Relaxed structures from a DFT study of the reaction O-Mo(NtBu)2(NMe2)* → O-Mo(NtBu)(NMe2)(NH)* + Me2C=CH2 (alkene elimination; following O-H* + Mo(NtBu)2(NMe2)2 → O-Mo(NtBu)2(NMe2)* + HNMe2; the grafted Mo is bonded to one O of the surface) on α-cristobalite SiO2(101) with 4.9 single silanols per nm²

They can include metastable forms and reference structures, such as a clean host or a free molecule. Learned potentials proposed many of the starting structures, and made any amorphous part.

A slab (C6H31MoN3O64Si32), relaxed in r2SCAN+rVV10 with the first 40 atoms held:
137
Lattice="12.8567 0 0 -2.0524 12.6918 0 0 0 27.5" pbc="T T F"
H 7.08 2.814 6
H 3.353 5.987 6
H -0.375 9.16 6
H 8.755 12.333 6
H 1.73 0.184 6.474
H 10.859 3.357 6.474
H 7.132 6.53 6.474
H 3.405 9.703 6.474
O 5.86 1.102 7.332
O 2.133 4.275 7.332
O 11.262 7.448 7.332
O 7.535 10.621 7.332
Si 6.589 2.542 7.355
Si 2.862 5.715 7.355
Si -0.866 8.888 7.355
Si 8.264 12.061 7.355
Si 2.254 0.295 7.843
O 9.267 0.518 7.773
Si 11.383 3.467 7.843
O 5.539 3.691 7.773
Si 7.656 6.64 7.843
O 1.812 6.864 7.773
Si 3.929 9.813 7.843
O 10.941 10.037 7.773
O 0 2.816 7.898
O 9.129 5.989 7.898
O 5.402 9.162 7.898
O 1.675 12.335 7.898
Si 5.232 0.017 8.345
O 2.383 1.84 8.29
Si 1.505 3.19 8.345
O 11.512 5.013 8.29
Si 10.634 6.363 8.345
O 7.785 8.186 8.29
Si 6.907 9.536 8.345
O 4.058 11.358 8.29
O 7.806 2.577 8.414
O 4.078 5.75 8.414
O 0.351 8.923 8.414
O 9.481 12.096 8.414
Si 9.109 1.722 8.849
Si 10.773 11.237 8.846
O 10.408 2.68 8.862
Si 5.377 4.89 8.855
O 6.68 5.846 8.864
Si 1.65 8.065 8.854
O 2.954 9.018 8.865
O -0.775 12.185 8.867
O 5.264 0.657 9.833
O 1.531 3.834 9.82
O 10.675 7.005 9.822
O 6.921 10.149 9.837
O 10.5 10.661 10.329
O 8.954 1.151 10.35
O 5.186 4.309 10.352
O 1.454 7.497 10.356
O 0.127 2.121 11.233
O 9.204 5.33 11.202
O 1.78 11.632 11.154
Si 4.614 0.358 11.281
Si 0.885 3.553 11.264
Si 9.999 6.739 11.254
O 5.501 8.497 11.316
Si 6.287 9.914 11.3
O -0.149 4.743 11.618
O 8.981 7.939 11.599
O 5.286 11.129 11.641
O 3.588 1.544 11.679
Si 11.052 10.825 11.838
Si 9.433 1.372 11.881
Si 5.669 4.5 11.888
Si 1.927 7.688 11.895
O -0.336 10.167 11.916
O 7.151 3.902 12.115
O 3.396 7.071 12.128
O 10.9 0.756 12.152
O 9.554 2.941 12.256
Si 8.692 4.299 12.35
O 5.767 6.06 12.282
O 2.028 9.248 12.305
Si 1.173 10.619 12.264
O -1.653 12.378 12.253
O 5.754 0.325 12.428
Si 12.461 1.087 12.376
O 2.057 3.58 12.372
O 11.15 6.732 12.392
Si 4.938 7.441 12.415
O 7.469 9.93 12.405
Si -0.382 5.877 12.749
O 8.36 0.623 12.816
Si 3.356 2.707 12.786
O 4.646 3.686 12.844
O 0.878 6.887 12.838
Si 8.775 9.051 12.76
O 10.058 10.037 12.846
Si 5.089 12.254 12.795
O 1.228 11.409 13.666
O -0.13 1.762 13.837
O 8.9 5.013 13.807
O 5.083 8.06 13.912
H 0.797 1.769 14.125
O 2.932 2.106 14.231
H 9.803 4.973 14.152
O -0.72 5.165 14.178
H 8.664 7.365 14.219
H 5.975 8.292 14.198
O 8.48 8.312 14.18
H -0.365 4.279 14.316
O 5.065 11.63 14.279
H 4.352 11.044 14.586
H 3.459 1.447 14.726
H 6.546 1.377 15.042
H 5.325 2.646 15.277
Mo 1.724 11.337 15.506
H 0.209 8.989 15.643
N 2.957 10.115 15.727
C 6.01 1.967 15.785
H 3.558 9.329 15.942
N 4.287 0.245 16.049
H -1.42 9.596 15.973
H 6.738 2.57 16.332
C -0.392 9.564 16.351
N 0.129 10.917 16.497
C 5.269 1.052 16.766
H 4.784 12.251 16.787
H -1.676 11.796 17.094
H 3.736 2.514 17.245
H -0.386 9.037 17.313
C -0.633 11.727 17.425
H 1.838 0.037 17.48
C 6.264 0.154 17.499
C 4.472 1.9 17.766
H 6.959 0.769 18.075
H 3.692 12.173 18.183
H 5.151 2.558 18.312
H -0.626 11.28 18.427
H 3.955 1.261 18.483

A slab (C6H31MoN3O64Si32), relaxed in r2SCAN+rVV10 with the first 40 atoms held:
137
Lattice="12.8567 0 0 -2.0524 12.6918 0 0 0 27.5" pbc="T T F"
H 7.08 2.814 6
H 3.353 5.987 6
H -0.375 9.16 6
H 8.755 12.333 6
H 1.73 0.184 6.474
H 10.859 3.357 6.474
H 7.132 6.53 6.474
H 3.405 9.703 6.474
O 5.86 1.102 7.332
O 2.133 4.275 7.332
O 11.262 7.448 7.332
O 7.535 10.621 7.332
Si 6.589 2.542 7.355
Si 2.862 5.715 7.355
Si -0.866 8.888 7.355
Si 8.264 12.061 7.355
Si 2.254 0.295 7.843
O 9.267 0.518 7.773
Si 11.383 3.467 7.843
O 5.539 3.691 7.773
Si 7.656 6.64 7.843
O 1.812 6.864 7.773
Si 3.929 9.813 7.843
O 10.941 10.037 7.773
O 0 2.816 7.898
O 9.129 5.989 7.898
O 5.402 9.162 7.898
O 1.675 12.335 7.898
Si 5.232 0.017 8.345
O 2.383 1.84 8.29
Si 1.505 3.19 8.345
O 11.512 5.013 8.29
Si 10.634 6.363 8.345
O 7.785 8.186 8.29
Si 6.907 9.536 8.345
O 4.058 11.358 8.29
O 7.806 2.577 8.414
O 4.078 5.75 8.414
O 0.351 8.923 8.414
O 9.481 12.096 8.414
Si 10.776 11.237 8.849
Si 9.108 1.72 8.853
O 10.408 2.678 8.863
Si 5.378 4.892 8.855
O 6.681 5.847 8.864
Si 1.65 8.065 8.852
O 2.954 9.018 8.864
O -0.775 12.189 8.866
O 5.241 0.658 9.831
O 1.524 3.838 9.817
O 10.668 7.003 9.824
O 6.933 10.167 9.828
O 1.45 7.486 10.348
O 10.536 10.66 10.338
O 8.945 1.151 10.357
O 5.193 4.326 10.359
O 0.112 2.132 11.235
O 9.211 5.326 11.222
O 5.496 8.491 11.249
O 1.762 11.658 11.208
Si 4.601 0.383 11.29
Si 0.868 3.567 11.258
Si 9.996 6.742 11.259
Si 6.276 9.912 11.274
O -0.171 4.754 11.605
O 8.973 7.942 11.6
O 5.256 11.112 11.616
O 3.587 1.58 11.686
Si 9.418 1.359 11.893
Si 5.67 4.524 11.895
Si 1.929 7.683 11.883
Si 11.061 10.835 11.857
O -0.328 10.188 12.002
O 7.145 3.918 12.137
O 3.404 7.07 12.108
O 10.891 0.756 12.161
O 9.528 2.925 12.278
O 5.782 6.086 12.293
O 2.045 9.243 12.279
Si 1.198 10.62 12.323
O -1.658 12.392 12.263
O 5.772 0.369 12.404
Si 12.45 1.098 12.378
O 2.038 3.608 12.365
Si 8.69 4.299 12.37
O 11.15 6.753 12.394
Si 4.941 7.462 12.378
O 7.444 9.928 12.395
Si -0.386 5.887 12.744
O 8.358 0.582 12.829
Si 3.344 2.748 12.787
O 4.631 3.731 12.847
O 0.886 6.88 12.829
Si 8.759 9.06 12.752
O 10.035 10.053 12.84
Si 5.065 12.237 12.77
O 1.352 11.338 13.744
O -0.14 1.776 13.84
O 8.913 5.008 13.827
O 5.098 8.157 13.845
H 0.79 1.792 14.12
O 2.921 2.16 14.235
H 9.821 4.972 14.16
O -0.732 5.17 14.168
H 8.699 7.402 14.249
H 6.001 8.238 14.179
O 8.445 8.33 14.174
O 4.949 11.549 14.233
H -0.359 4.294 14.316
H 4.616 10.646 14.276
H 3.496 1.561 14.769
H 6.688 1.348 15.046
H 5.54 2.698 15.138
Mo 1.443 11.626 15.636
C 6.158 2.016 15.724
H 10.743 10.738 15.88
N 4.301 0.459 15.996
H -0.652 9.758 16.027
H 0.081 0.485 16.289
H 6.898 2.61 16.264
N -0.365 11.829 16.283
C -1.172 10.628 16.429
N 2.201 10.29 16.452
H 1.664 1.198 16.657
C 5.316 1.211 16.719
C 1.035 0.323 16.804
H 4.665 12.264 16.835
H 2.745 9.642 17.004
H 3.92 2.834 17.093
C 6.206 0.258 17.512
H -1.404 10.436 17.485
C 4.569 2.164 17.661
H 0.826 0.211 17.876
H 6.955 0.826 18.067
H 5.286 2.769 18.219
H 3.56 12.368 18.219
H 3.959 1.601 18.369

A slab (C6H31MoN3O64Si32), relaxed in r2SCAN+rVV10 with the first 40 atoms held:
137
Lattice="12.8567 0 0 -2.0524 12.6918 0 0 0 27.5" pbc="T T F"
H 7.08 2.814 6
H 3.353 5.987 6
H -0.375 9.16 6
H 8.755 12.333 6
H 1.73 0.184 6.474
H 10.859 3.357 6.474
H 7.132 6.53 6.474
H 3.405 9.703 6.474
O 5.86 1.102 7.332
O 2.133 4.275 7.332
O 11.262 7.448 7.332
O 7.535 10.621 7.332
Si 6.589 2.542 7.355
Si 2.862 5.715 7.355
Si -0.866 8.888 7.355
Si 8.264 12.061 7.355
Si 2.254 0.295 7.843
O 9.267 0.518 7.773
Si 11.383 3.467 7.843
O 5.539 3.691 7.773
Si 7.656 6.64 7.843
O 1.812 6.864 7.773
Si 3.929 9.813 7.843
O 10.941 10.037 7.773
O 0 2.816 7.898
O 9.129 5.989 7.898
O 5.402 9.162 7.898
O 1.675 12.335 7.898
Si 5.232 0.017 8.345
O 2.383 1.84 8.29
Si 1.505 3.19 8.345
O 11.512 5.013 8.29
Si 10.634 6.363 8.345
O 7.785 8.186 8.29
Si 6.907 9.536 8.345
O 4.058 11.358 8.29
O 7.806 2.577 8.414
O 4.078 5.75 8.414
O 0.351 8.923 8.414
O 9.481 12.096 8.414
Si 1.644 8.064 8.843
Si 10.778 11.239 8.847
Si 9.107 1.719 8.852
O 10.408 2.677 8.862
Si 5.377 4.893 8.859
O 6.682 5.845 8.863
O 2.953 9.013 8.868
O -0.773 12.191 8.864
O 5.287 0.649 9.828
O 1.548 3.832 9.822
O 10.659 6.997 9.828
O 6.926 10.143 9.843
O 8.939 1.14 10.35
O 1.378 7.468 10.319
O 10.564 10.668 10.341
O 5.181 4.355 10.373
O 0.14 2.102 11.199
O 1.852 11.613 11.213
Si 4.662 0.352 11.283
Si 0.897 3.531 11.26
O 9.24 5.313 11.251
Si 10.02 6.73 11.282
O 5.559 8.438 11.299
Si 6.323 9.867 11.315
O 3.613 1.53 11.638
O -0.149 4.703 11.626
O 9.01 7.928 11.658
O 5.292 11.054 11.694
Si 1.927 7.618 11.826
Si -1.738 10.846 11.849
Si 9.436 1.342 11.879
Si 5.668 4.515 11.913
O 3.399 6.974 11.925
O -0.267 10.199 11.977
O 10.915 0.732 12.108
O 7.149 3.905 12.099
O 9.539 2.905 12.267
O 2.076 9.168 12.257
Si 1.269 10.572 12.31
O -1.604 12.401 12.265
O 5.821 0.37 12.407
Si 12.465 1.085 12.352
O 2.06 3.538 12.384
Si 8.691 4.274 12.375
O 5.752 6.058 12.391
O 11.201 6.727 12.39
Si 4.885 7.426 12.375
O 7.504 9.893 12.419
O 8.401 0.556 12.831
Si 3.377 2.675 12.756
O 4.646 3.669 12.845
Si -0.357 5.843 12.756
O 0.93 6.823 12.823
Si 8.844 9.069 12.801
O 10.109 10.075 12.842
Si 5.1 12.221 12.805
O -0.164 1.792 13.808
O 4.899 8.165 13.818
O 1.466 11.237 13.765
O 8.844 4.943 13.851
H 0.748 1.761 14.133
O 3.008 1.974 14.183
H 9.744 5.041 14.187
O -0.675 5.146 14.193
H -0.413 4.223 14.292
H 4.063 8.336 14.294
O 8.763 8.422 14.283
H 4.881 10.629 14.341
O 4.916 11.591 14.287
H 3.449 1.141 14.387
H 8.248 7.617 14.386
H -1.152 8.107 14.998
H 0.564 7.719 15.25
Mo 1.653 10.438 15.526
N 2.951 9.216 15.642
C -0.305 8.205 15.688
H 10.825 10.246 15.918
N -0.034 9.61 15.951
H 5.597 1.054 16.106
H 3.753 9.088 16.256
H 4.031 1.724 16.615
H -0.565 7.686 16.619
C -1.157 10.286 16.578
N 1.923 11.718 16.655
H -0.915 11.329 16.777
C 4.935 1.22 16.959
H 4.515 11.747 17.299
H -1.424 9.794 17.522
C 2.546 12.58 17.633
H 5.446 1.876 17.667
C 3.823 11.9 18.13
H 2.693 0.567 18.416
H 3.59 10.933 18.578
C 3.609 0.101 18.782
H 4.312 12.523 18.881
H 1.301 11.841 19.249
H 4.052 0.753 19.537

A slab (C6H31MoN3O64Si32), relaxed in r2SCAN+rVV10 with the first 40 atoms held:
137
Lattice="12.8567 0 0 -2.0524 12.6918 0 0 0 27.5" pbc="T T F"
H 7.08 2.814 6
H 3.353 5.987 6
H -0.375 9.16 6
H 8.755 12.333 6
H 1.73 0.184 6.474
H 10.859 3.357 6.474
H 7.132 6.53 6.474
H 3.405 9.703 6.474
O 5.86 1.102 7.332
O 2.133 4.275 7.332
O 11.262 7.448 7.332
O 7.535 10.621 7.332
Si 6.589 2.542 7.355
Si 2.862 5.715 7.355
Si -0.866 8.888 7.355
Si 8.264 12.061 7.355
Si 2.254 0.294 7.843
O 9.266 0.518 7.774
Si 11.383 3.467 7.843
O 5.539 3.691 7.774
Si 7.656 6.64 7.843
O 1.812 6.864 7.774
Si 3.929 9.813 7.843
O 10.942 10.037 7.774
O 0 2.816 7.898
O 9.129 5.989 7.898
O 5.402 9.162 7.898
O 1.675 12.335 7.898
Si 5.232 0.017 8.345
O 2.383 1.84 8.29
Si 1.505 3.19 8.345
O 11.512 5.013 8.29
Si 10.634 6.363 8.345
O 7.785 8.186 8.29
Si 6.907 9.536 8.345
O 4.058 11.358 8.29
O 7.806 2.577 8.414
O 4.078 5.75 8.414
O 0.351 8.923 8.414
O 9.48 12.096 8.414
Si 10.772 11.237 8.846
Si 9.109 1.72 8.853
O 10.408 2.678 8.863
Si 5.378 4.892 8.854
O 6.68 5.847 8.864
Si 1.65 8.065 8.853
O 2.954 9.019 8.865
O -0.775 12.185 8.868
O 5.247 0.65 9.835
O 1.532 3.831 9.822
O 10.678 7.006 9.822
O 6.931 10.17 9.828
O 10.495 10.655 10.326
O 8.95 1.149 10.357
O 5.191 4.32 10.355
O 1.461 7.494 10.354
O 0.148 2.103 11.236
O 9.239 5.305 11.203
O 1.788 11.636 11.215
Si 4.617 0.367 11.297
Si 0.895 3.542 11.27
Si 10.013 6.725 11.257
O 5.516 8.484 11.254
Si 6.291 9.908 11.282
O -0.152 4.721 11.629
O 8.98 7.912 11.61
O 5.272 11.101 11.647
O 3.599 1.558 11.698
Si 11.06 10.805 11.83
Si 9.439 1.351 11.889
Si 5.685 4.507 11.887
Si 1.941 7.679 11.89
O -0.33 10.142 11.893
O 10.912 0.739 12.142
O 7.167 3.905 12.104
O 3.419 7.075 12.118
O 9.554 2.916 12.279
O 5.795 6.07 12.286
O 2.04 9.234 12.315
Si 1.168 10.597 12.297
O -1.642 12.355 12.255
O 5.788 0.358 12.411
Si 12.473 1.066 12.371
O 2.065 3.581 12.379
Si 8.709 4.286 12.353
O 11.169 6.732 12.39
Si 4.963 7.449 12.377
O 7.469 9.917 12.391
O 8.383 0.58 12.832
Si 3.374 2.724 12.807
O 4.662 3.707 12.847
Si -0.368 5.868 12.75
O 0.905 6.861 12.829
Si 8.773 9.038 12.755
O 10.061 10.017 12.837
Si 5.086 12.242 12.79
O 1.187 11.324 13.721
O -0.122 1.732 13.838
O 8.917 5.007 13.806
O 5.131 8.134 13.849
H 0.806 1.753 14.12
H 9.816 4.956 14.158
O -0.711 5.179 14.19
H 8.692 7.383 14.25
H 6.037 8.231 14.171
O 8.454 8.315 14.18
O 2.974 2.138 14.257
H 4.576 10.707 14.32
O 4.982 11.577 14.265
H -0.316 4.318 14.362
H 3.576 1.577 14.814
H 2.829 8.049 15.045
Mo 1.259 11.604 15.608
H 1.222 7.708 15.715
N 4.278 0.373 15.942
H 10.483 10.922 15.929
C 2.275 7.849 15.962
H -0.994 9.83 16.074
H 0.01 0.645 16.286
N -0.537 11.876 16.273
H 5.177 0.549 16.382
H 2.658 6.922 16.396
H 4.501 9.391 16.359
N 1.937 10.203 16.353
C -1.434 10.748 16.465
H 1.651 1.255 16.586
C 0.966 0.431 16.778
C 2.454 9.001 16.956
C 3.936 9.212 17.275
H -1.663 10.605 17.529
H 4.346 8.323 17.76
H 0.788 0.363 17.859
H 4.067 10.068 17.938
H 0.606 8.58 18.013
C 1.662 8.733 18.241
H 2.046 7.837 18.732
H 1.753 9.576 18.928

A slab (C6H31MoN3O64Si32), relaxed in r2SCAN+rVV10 with the first 40 atoms held:
137
Lattice="12.8567 0 0 -2.0524 12.6918 0 0 0 27.5" pbc="T T F"
H 7.08 2.814 6
H 3.353 5.987 6
H -0.375 9.16 6
H 8.755 12.333 6
H 1.73 0.184 6.474
H 10.859 3.357 6.474
H 7.132 6.53 6.474
H 3.405 9.703 6.474
O 5.86 1.102 7.332
O 2.133 4.275 7.332
O 11.262 7.448 7.332
O 7.535 10.621 7.332
Si 6.589 2.542 7.355
Si 2.862 5.715 7.355
Si -0.866 8.888 7.355
Si 8.264 12.061 7.355
Si 2.254 0.294 7.843
O 9.266 0.518 7.774
Si 11.383 3.467 7.843
O 5.539 3.691 7.774
Si 7.656 6.64 7.843
O 1.812 6.864 7.774
Si 3.929 9.813 7.843
O 10.942 10.037 7.774
O 0 2.816 7.898
O 9.129 5.989 7.898
O 5.402 9.162 7.898
O 1.675 12.335 7.898
Si 5.232 0.017 8.345
O 2.383 1.84 8.29
Si 1.505 3.19 8.345
O 11.512 5.013 8.29
Si 10.634 6.363 8.345
O 7.785 8.186 8.29
Si 6.907 9.536 8.345
O 4.058 11.358 8.29
O 7.806 2.577 8.414
O 4.078 5.75 8.414
O 0.351 8.923 8.414
O 9.48 12.096 8.414
Si 1.646 8.063 8.846
Si 9.107 1.72 8.852
O 10.407 2.676 8.866
Si 5.375 4.891 8.858
O 6.679 5.846 8.865
O 2.953 9.015 8.866
Si 10.787 11.239 8.855
O -0.776 12.202 8.861
O 5.231 0.687 9.819
O 1.525 3.87 9.798
O 10.628 6.995 9.831
O 6.938 10.146 9.837
O 1.399 7.467 10.324
O 8.938 1.136 10.354
O 5.175 4.324 10.36
O 10.662 10.668 10.363
O 0.099 2.179 11.2
Si 0.86 3.61 11.235
O 1.806 11.647 11.197
Si 4.582 0.4 11.267
O 9.192 5.364 11.307
Si 9.986 6.778 11.295
O 5.5 8.486 11.305
Si 6.297 9.893 11.291
O -0.184 4.789 11.582
O 8.992 8.001 11.648
O 5.259 11.103 11.593
O 3.544 1.555 11.702
Si 1.931 7.641 11.839
Si 9.432 1.359 11.88
Si 5.648 4.495 11.902
Si -1.706 10.901 11.895
O 3.401 6.993 11.975
O 10.907 0.769 12.149
O 7.124 3.878 12.112
O 2.1 9.199 12.223
O -0.237 10.303 12.201
O -1.612 12.475 12.25
O 9.505 2.919 12.264
O 2.041 3.651 12.326
O 5.77 6.051 12.326
O 5.784 0.419 12.364
Si 12.459 1.155 12.36
Si 8.656 4.29 12.402
O 11.171 6.792 12.395
Si 4.908 7.411 12.373
O 7.455 9.954 12.415
Si 1.345 10.622 12.378
Si -0.385 5.901 12.746
Si 5.055 12.259 12.692
O 8.392 0.533 12.828
Si 3.297 2.74 12.791
O 4.611 3.688 12.846
O 0.906 6.876 12.829
Si 8.814 9.141 12.795
O 10.075 10.148 12.835
O -0.156 1.868 13.809
O 1.795 11.273 13.771
O 8.795 4.903 13.897
O 5.058 7.999 13.881
H 0.779 1.951 14.07
H 4.619 8.825 14.102
O 4.727 11.518 14.141
O 2.81 2.18 14.22
H 9.684 5.127 14.2
O -0.714 5.168 14.16
H -0.436 4.25 14.255
O 8.695 8.514 14.28
H 6.623 2.388 14.418
H 7.955 7.926 14.455
H 2.993 1.326 14.717
H 5.41 11.549 14.82
H -0.263 11.331 14.909
H 8.331 0.774 15.297
C 6.452 2.723 15.443
Mo 2.643 11.966 15.415
H 5.438 3.121 15.503
H 7.159 3.527 15.658
C -0.301 11.942 15.808
H -1.2 12.568 15.763
N 2.941 0.094 15.92
N 5.708 0.502 16.117
C 8.061 0.999 16.33
H 2.236 9.837 16.269
C 6.633 1.562 16.422
N 2.871 10.601 16.551
H 8.769 1.748 16.69
H -0.395 11.279 16.678
H 8.162 0.105 16.949
C 2.816 0.969 17.082
H 1.846 1.478 17.059
H 3.603 1.718 17.068
C 6.376 2.02 17.864
H 2.885 0.401 18.018
H 5.389 2.471 17.961
H 7.12 2.768 18.145
H 6.444 1.177 18.551
